Relaxed structures: R-3m PdCoO2(0001) on Im-3m Na(111)

13 cells of PdCoO2(0001) on 3 of Na(111), with [7-5-20] along [1-21]; the film is strained by +0.9% and +0.9% in the plane and −0.1% along its normal. The learned potential PET-MAD placed the film on the substrate, for up to three pairs of terminations. DFT then relaxed up to 6 Å on each side of the interface, with the rest of the substrate held and the rest of the film rigid, and the same atoms of each slab alone.

The interface (26 Co, 30 Na, 52 O and 26 Pd atoms), relaxed in r2SCAN+rVV10:
134
Lattice="0 10.2471 0 -8.8743 -5.1236 0 0 0 34.56" pbc="T T F"
Na -5.908 0.001 6.793
Na -8.866 5.125 6.793
Na -2.95 5.125 6.793
Na -5.917 -3.412 7.982
Na -2.959 1.712 7.982
Na -0.001 6.835 7.982
Na -2.96 -1.707 8.964
Na -5.918 3.417 8.964
Na -0.002 3.417 8.964
Na -5.919 -0.001 10.268
Na -0.003 -0.001 10.268
Na -2.961 5.123 10.268
Na -5.919 -3.417 11.517
Na -2.961 1.707 11.517
Na -0.003 6.83 11.517
Na -6.074 3.19 12.73
Na -2.73 8.466 12.676
Na -0.044 3.609 12.812
Na -8.734 -4.933 13.512
Na -3.367 5.065 13.454
Na -5.597 -0.255 13.555
Na -3.049 -0.299 16.327
Na -0.872 1.766 16.337
Na -4.231 2.513 16.254
Na -1.615 4.759 16.341
Na -6.738 -2.453 16.397
Na -7.321 0.355 16.431
Na -8.388 3.154 16.357
Na -6.021 4.932 16.409
Na -3.745 7.035 16.42
O -8.293 -2.871 17.933
O -6.238 -0.903 17.917
O -1.478 0.28 17.933
O -4.169 1.052 17.922
O -6.933 1.89 17.905
O -2.14 3.034 17.896
O -4.866 3.821 17.929
O -7.619 4.612 17.914
O -0.089 5.009 17.932
O -2.812 5.784 17.948
O -5.54 6.584 17.879
O -3.503 -1.688 17.963
O -0.811 7.757 17.964
Co -7.156 -4.06 18.907
Co -5.101 -2.081 18.915
Co -7.832 -1.296 18.92
Co -3.055 -0.113 18.948
Co -5.779 0.679 18.897
Co -8.523 1.468 18.921
Co -1.008 1.855 18.934
Co -3.729 2.639 18.919
Co -6.469 3.432 18.912
Co -1.684 4.607 18.939
Co -4.411 5.394 18.915
Co -2.367 7.369 18.938
Co -0.336 9.344 18.916
O -8.738 -4.448 19.861
O -6.694 -2.487 19.853
O -4.661 -0.508 19.864
O -7.367 0.285 19.853
O -2.597 1.468 19.871
O -5.325 2.247 19.853
O -8.064 3.044 19.86
O -0.547 3.429 19.869
O -3.282 4.215 19.865
O -6.013 5.009 19.852
O -1.23 6.18 19.875
O -3.975 6.974 19.863
O -1.915 8.95 19.878
Pd -8.736 -4.451 21.85
Pd -6.692 -2.485 21.846
Pd -7.37 0.279 21.845
Pd -5.327 2.246 21.846
Pd -8.058 3.038 21.848
Pd -6.01 5.006 21.845
Pd -4.652 -0.511 21.851
Pd -2.596 1.463 21.855
Pd -0.546 3.43 21.854
Pd -3.281 4.218 21.852
Pd -1.229 6.185 21.856
Pd -3.968 6.975 21.85
Pd -1.912 8.948 21.857
O -8.739 -4.453 23.844
O -6.691 -2.482 23.844
O -4.643 -0.512 23.844
O -7.374 0.276 23.844
O -2.595 1.459 23.844
O -5.326 2.247 23.844
O -8.056 3.035 23.844
O -0.547 3.429 23.844
O -3.278 4.218 23.844
O -6.008 5.006 23.844
O -1.23 6.188 23.844
O -3.961 6.976 23.844
O -1.913 8.947 23.844
Co -8.285 -2.877 24.79
Co -3.506 -1.695 24.79
Co -6.237 -0.906 24.79
Co -1.458 0.276 24.79
Co -4.189 1.064 24.79
Co -6.92 1.852 24.79
Co -2.141 3.035 24.79
Co -4.872 3.823 24.79
Co -7.602 4.611 24.79
Co -0.093 5.005 24.79
Co -2.824 5.794 24.79
Co -5.554 6.582 24.79
Co -0.776 7.764 24.79
O -7.147 -4.059 25.719
O -5.099 -2.089 25.719
O -7.829 -1.3 25.719
O -3.051 -0.118 25.719
O -5.781 0.67 25.719
O -8.512 1.458 25.719
O -1.003 1.852 25.719
O -3.733 2.641 25.719
O -6.464 3.429 25.719
O -1.685 4.611 25.719
O -4.416 5.4 25.719
O -2.368 7.37 25.719
O -0.32 9.341 25.719
Pd -7.135 -4.049 27.777
Pd -5.088 -2.078 27.777
Pd -7.818 -1.29 27.777
Pd -3.04 -0.108 27.777
Pd -5.77 0.68 27.777
Pd -8.501 1.469 27.777
Pd -0.992 1.863 27.777
Pd -3.722 2.651 27.777
Pd -6.453 3.439 27.777
Pd -1.674 4.622 27.777
Pd -4.405 5.41 27.777
Pd -2.357 7.38 27.777
Pd -0.309 9.351 27.777

The strained slab of R-3m PdCoO2(0001) alone (26 Co, 52 O and 26 Pd atoms), relaxed in r2SCAN+rVV10:
104
Lattice="0 10.2471 0 -8.8743 -5.1236 0 0 0 23.04" pbc="T T F"
O -8.285 -2.877 6.629
O -3.506 -1.695 6.629
O -6.237 -0.906 6.629
O -1.458 0.276 6.629
O -4.189 1.064 6.629
O -6.92 1.853 6.629
O -2.141 3.035 6.629
O -4.872 3.823 6.629
O -7.602 4.611 6.629
O -0.093 5.005 6.629
O -2.824 5.794 6.629
O -5.554 6.582 6.629
O -0.776 7.764 6.629
Co -7.147 -4.059 7.504
Co -5.099 -2.088 7.504
Co -7.83 -1.3 7.505
Co -3.051 -0.117 7.504
Co -5.782 0.671 7.504
Co -8.513 1.459 7.504
Co -1.004 1.853 7.504
Co -3.734 2.641 7.504
Co -6.465 3.43 7.504
Co -1.686 4.612 7.504
Co -4.417 5.4 7.504
Co -2.369 7.371 7.504
Co -0.321 9.341 7.504
O -8.741 -4.453 8.479
O -6.693 -2.482 8.479
O -4.645 -0.512 8.479
O -7.375 0.277 8.479
O -2.597 1.459 8.479
O -5.327 2.247 8.479
O -8.058 3.035 8.479
O -0.549 3.429 8.48
O -3.28 4.218 8.479
O -6.01 5.006 8.48
O -1.232 6.188 8.479
O -3.962 6.976 8.479
O -1.914 8.947 8.479
Pd -8.741 -4.454 10.455
Pd -6.693 -2.483 10.455
Pd -4.645 -0.513 10.455
Pd -7.375 0.275 10.455
Pd -2.597 1.458 10.455
Pd -5.327 2.246 10.455
Pd -8.058 3.034 10.455
Pd -0.549 3.428 10.455
Pd -3.28 4.217 10.455
Pd -6.01 5.005 10.455
Pd -1.232 6.187 10.455
Pd -3.962 6.975 10.455
Pd -1.914 8.946 10.455
O -8.742 -4.456 12.453
O -6.694 -2.485 12.453
O -4.646 -0.514 12.453
O -7.377 0.274 12.453
O -2.598 1.456 12.453
O -5.329 2.244 12.453
O -8.059 3.033 12.453
O -0.55 3.427 12.453
O -3.281 4.215 12.453
O -6.011 5.003 12.453
O -1.233 6.186 12.453
O -3.963 6.974 12.453
O -1.915 8.944 12.453
Co -8.288 -2.88 13.399
Co -3.509 -1.697 13.399
Co -6.24 -0.909 13.399
Co -1.461 0.273 13.399
Co -4.192 1.062 13.399
Co -6.923 1.85 13.399
Co -2.144 3.032 13.399
Co -4.875 3.82 13.399
Co -7.605 4.609 13.399
Co -0.096 5.003 13.399
Co -2.827 5.791 13.399
Co -5.557 6.579 13.399
Co -0.779 7.762 13.399
O -7.149 -4.062 14.328
O -5.102 -2.091 14.328
O -7.832 -1.303 14.328
O -3.054 -0.121 14.328
O -5.784 0.668 14.328
O -8.515 1.456 14.328
O -1.006 1.85 14.328
O -3.736 2.638 14.328
O -6.467 3.426 14.328
O -1.688 4.609 14.328
O -4.419 5.397 14.328
O -2.371 7.368 14.328
O -0.323 9.338 14.328
Pd -7.138 -4.052 16.386
Pd -5.09 -2.081 16.386
Pd -7.821 -1.293 16.386
Pd -3.042 -0.11 16.386
Pd -5.773 0.678 16.386
Pd -8.504 1.466 16.386
Pd -0.995 1.86 16.386
Pd -3.725 2.648 16.386
Pd -6.456 3.437 16.386
Pd -1.677 4.619 16.386
Pd -4.408 5.407 16.386
Pd -2.36 7.378 16.386
Pd -0.312 9.348 16.386
